Relaxed structures: Hg0.3125Zn0.625Cd0.0625S0.625Se0.375/Hg0.3125Zn0.6875S0.9375Se0.0625 on ZnSe(110)

Each layer is strained to the substrate's lattice, and an alloy is one quasirandom cell.

Bulk Hg0.3125Zn0.625Cd0.0625S0.625Se0.375, strained in its (110) plane (1 Cd, 5 Hg, 10 S, 6 Se and 10 Zn atoms), relaxed in r2SCAN+rVV10:
32
Lattice="7.9861 0 0 0 11.294 0 0 0 8.0266" pbc="T T T"
S 5.853 4.194 0.874
S 2.001 10.072 0.884
Zn 0.071 0.078 0.961
Zn 3.943 0.062 0.972
S 2.152 4.089 1.02
Hg 0.042 5.503 1.001
Zn 3.982 5.555 1.029
Se 5.998 9.994 1.032
S 4.093 7.006 2.85
S 0.148 1.405 2.863
Hg 5.935 2.677 2.902
Hg 2.029 8.524 2.906
S 3.838 1.258 2.996
Zn 2.041 2.754 2.973
S 7.882 7.132 2.976
Zn 5.957 8.43 2.952
S 2.027 3.94 5.007
Hg 0.118 5.626 5.01
Hg 3.927 5.685 5.013
Se 5.857 9.849 4.979
Zn 3.98 0.121 5.057
Cd 7.936 0.148 5.051
Se 5.997 4.053 5.128
Se 2.077 9.935 5.122
S 3.992 1.402 7.048
Zn 5.951 2.705 7.134
Zn 2.039 2.77 7.064
Se 0.012 7.271 7.058
Zn 2.023 8.61 7.134
Zn 5.94 8.579 7.067
S 0.009 1.545 7.173
Se 3.957 7.142 7.191

Bulk Hg0.3125Zn0.6875S0.9375Se0.0625, strained in its (110) plane (5 Hg, 15 S, 1 Se and 11 Zn atoms), relaxed in r2SCAN+rVV10:
32
Lattice="7.9861 0 0 0 11.294 0 0 0 7.7236" pbc="T T T"
S 5.987 4.437 0.87
S 2.132 9.748 0.942
Hg 0.037 11.189 0.931
S 2.002 4.306 0.983
Zn 0.033 5.636 0.983
Zn 3.962 5.632 0.983
Zn 3.936 11.283 0.95
S 5.841 9.889 1.065
S 3.812 1.435 2.777
Hg 5.941 2.8 2.849
S 0.15 1.553 2.876
Zn 2.01 2.928 2.87
S 3.985 7.033 2.877
S 0.009 7.07 2.861
Zn 2.02 8.362 2.859
Zn 5.964 8.366 2.865
S 5.999 9.772 4.714
S 2.014 4.268 4.806
Zn 0.111 5.692 4.795
Zn 3.9 5.677 4.799
S 2.006 9.628 4.832
Hg 3.96 -0.001 4.884
Se 5.989 4.41 4.926
Hg 0.06 11.277 4.871
S 0.005 1.677 6.785
Zn 2.011 2.937 6.783
Zn 5.968 2.892 6.842
S 3.842 6.929 6.766
S 0.16 6.96 6.775
Hg 5.983 8.285 6.782
Zn 2.022 8.364 6.782
S 3.98 1.563 6.895

A superlattice of the two layers (2 Cd, 20 Hg, 50 S, 14 Se and 42 Zn atoms), relaxed in r2SCAN:
128
Lattice="7.9861 0 0 0 11.294 0 0 0 31.5004" pbc="T T T"
S 1.999 10.026 0.737
S 5.855 4.25 0.938
Zn 0.095 0.091 0.955
Zn 3.908 0.073 1.004
Hg 0.041 5.552 0.997
Zn 3.964 5.604 0.982
S 2.145 4.132 1.1
Se 5.997 10.054 1.102
S 4.084 7.058 2.806
Hg 2.019 8.592 2.843
S 0.156 1.402 2.869
Hg 5.926 2.66 2.915
S 3.817 1.256 3.032
Zn 2.033 2.766 3.017
S 7.877 7.181 2.956
Zn 5.946 8.471 2.985
S 2.024 3.973 5.023
Hg 0.11 5.654 4.986
Hg 3.937 5.712 4.955
Se 5.852 9.861 5.017
Zn 3.967 0.117 5.084
Cd 7.939 0.147 5.055
Se 5.995 4.068 5.123
Se 2.072 9.922 5.113
S 3.983 1.412 7.061
Zn 5.945 2.72 7.132
Zn 2.033 2.782 7.064
Se 0.005 7.265 7.065
Zn 2.021 8.596 7.129
Zn 5.935 8.571 7.084
S 0.004 1.555 7.163
Se 3.956 7.133 7.167
S 5.847 4.201 8.906
S 1.996 10.058 8.911
Zn 0.072 0.072 8.964
Zn 3.933 0.057 9.002
S 2.145 4.1 9.044
Zn 3.975 5.565 9.047
Hg 0.034 5.519 9.057
Se 5.994 9.999 9.064
S 4.076 7.044 10.847
S 0.147 1.404 10.854
Hg 5.924 2.658 10.917
S 3.823 1.244 11.032
Zn 2.035 2.754 10.986
S 7.87 7.14 11.043
Zn 5.95 8.446 10.987
Hg 2.002 8.557 10.979
Cd 7.928 0.153 13.03
S 2.013 3.967 12.99
Hg 3.926 5.682 12.975
Se 5.857 9.842 13.03
Zn 3.973 0.117 13.098
Se 5.981 4.056 13.119
Hg 0.092 5.645 13.099
Se 2.06 9.93 13.232
S 3.977 1.419 15.082
S 7.97 1.622 15.085
Zn 2.022 2.824 15.056
Zn 5.944 8.539 15.098
Zn 5.927 2.781 15.176
Se 3.972 7.108 15.164
Se 0.004 7.199 15.213
Zn 2.027 8.534 15.209
S 5.98 4.381 16.872
S 2.004 4.273 16.951
S 5.843 9.829 17.036
Hg 0.003 11.19 16.976
Zn 3.96 11.268 16.969
Zn 0.021 5.597 17.065
Zn 3.971 5.587 17.075
S 2.129 9.805 17.134
S 3.842 1.441 18.782
S 0.163 1.548 18.925
Hg 5.967 2.811 18.898
Zn 2.023 2.923 18.877
S 0.015 7.024 18.949
Zn 5.971 8.335 18.882
S 3.989 6.997 18.961
Zn 2.02 8.323 18.958
S 6.009 9.764 20.715
S 2.025 4.236 20.845
Zn 0.125 5.66 20.872
Zn 3.904 5.652 20.883
S 2.016 9.619 20.907
Hg 0.074 11.274 20.926
Hg 3.97 11.291 20.893
Se 5.997 4.389 20.99
Zn 2.016 2.915 22.832
S 3.85 6.919 22.837
S 0.167 6.951 22.827
Hg 5.99 8.288 22.794
Zn 2.029 8.358 22.848
S 3.987 1.542 22.927
S 0.011 1.654 22.852
Zn 5.974 2.87 22.899
S 5.992 4.415 24.65
Zn 0.037 5.613 24.743
S 2.143 9.754 24.713
Zn 3.955 11.285 24.724
S 2.005 4.284 24.761
Zn 3.967 5.61 24.767
S 5.85 9.875 24.821
Hg 0.04 11.192 24.751
S 3.831 1.445 26.548
S 0.015 7.057 26.602
Zn 2.028 8.347 26.6
Zn 5.968 8.356 26.625
S 0.156 1.551 26.701
Hg 5.954 2.816 26.653
Zn 2.019 2.925 26.668
S 3.992 7.007 26.668
Zn 0.129 5.696 28.534
S 2.027 9.649 28.533
S 6.011 9.77 28.465
S 2.019 4.253 28.622
Zn 3.904 5.68 28.62
Se 6.008 4.41 28.749
Hg 0.068 11.275 28.704
Hg 3.983 11.288 28.651
S 0.167 7.05 30.426
Zn 2.02 8.441 30.504
Zn 5.976 2.828 30.61
Zn 2.023 2.893 30.587
S 3.825 6.958 30.583
Hg 5.961 8.339 30.587
S 3.987 1.549 30.665
S 0.018 1.608 30.673
